Relaxed point defects in SmZrN2 (R-3m)

Each is one defect in a periodic cell, named by the atoms that it adds and removes. Nearby atoms may have rearranged, and its site needn't be the most stable one. Unless it was free, the lattice is the bulk crystal's, which may come from another functional.

O in place of one N atom (N35OSm18Zr18), relaxed in PBEsol:
72
Lattice="5.0239 8.7017 0 -10.0479 0 0 -16.7465 -7.7349 11.1324" pbc="T T T"
O -10.044 0.002 0.001
N -6.715 0.002 0.002
N -3.326 0.001 0.001
N -8.379 2.886 0.001
N -5.02 2.902 -0.001
N -1.661 2.886 0.001
N -6.686 5.819 0.001
N -3.356 5.82 0.002
N 0.003 5.803 0.003
Sm -11.729 -0.971 1.492
Sm -8.361 -0.97 1.492
Sm -5.021 -0.964 1.464
Sm -10.045 1.947 1.492
Sm -6.695 1.936 1.465
Sm -3.346 1.936 1.465
Sm -8.369 4.836 1.464
Sm -5.021 4.836 1.465
Sm -1.672 4.836 1.464
N -13.384 -1.926 3.061
N -10.046 -1.932 3.074
N -6.705 -1.926 3.061
N -11.718 0.969 3.071
N -8.37 0.97 3.074
N -5.021 0.971 3.08
N -10.044 3.858 3.061
N -6.695 3.869 3.083
N -3.348 3.869 3.08
Zr -15.068 -2.899 4.255
Zr -11.715 -2.9 4.266
Zr -8.373 -2.901 4.266
Zr -13.392 0.006 4.263
Zr -10.045 0.003 4.27
Zr -6.695 0.006 4.266
Zr -11.722 2.899 4.263
Zr -8.366 2.9 4.266
Zr -5.02 2.902 4.265
N -16.741 -3.863 5.564
N -13.394 -3.865 5.567
N -10.046 -3.868 5.57
N -15.07 -0.968 5.565
N -11.721 -0.968 5.567
N -8.367 -0.967 5.567
N -13.396 1.937 5.568
N -10.043 1.939 5.567
N -6.694 1.939 5.57
Zr -16.743 -1.931 6.87
Zr -13.397 -1.929 6.868
Zr -10.041 -1.928 6.872
Zr -15.068 0.965 6.869
Zr -11.718 0.968 6.865
Zr -8.372 0.964 6.872
Zr -13.39 3.872 6.869
Zr -10.048 3.871 6.868
Zr -6.696 3.87 6.879
N -18.415 -2.898 8.055
N -15.068 -2.899 8.052
N -11.719 -2.887 8.074
N -16.742 0 8.055
N -13.393 0.001 8.06
N -10.045 0.002 8.064
N -15.059 2.897 8.074
N -11.718 2.902 8.06
N -8.38 2.897 8.074
Sm -11.719 -0.977 9.643
Sm -13.403 1.941 9.643
Sm -10.034 1.941 9.643
Sm -20.091 -3.865 9.671
Sm -16.743 -3.865 9.67
Sm -13.394 -3.865 9.671
Sm -18.417 -0.965 9.67
Sm -15.068 -0.965 9.67
Sm -16.743 1.935 9.671
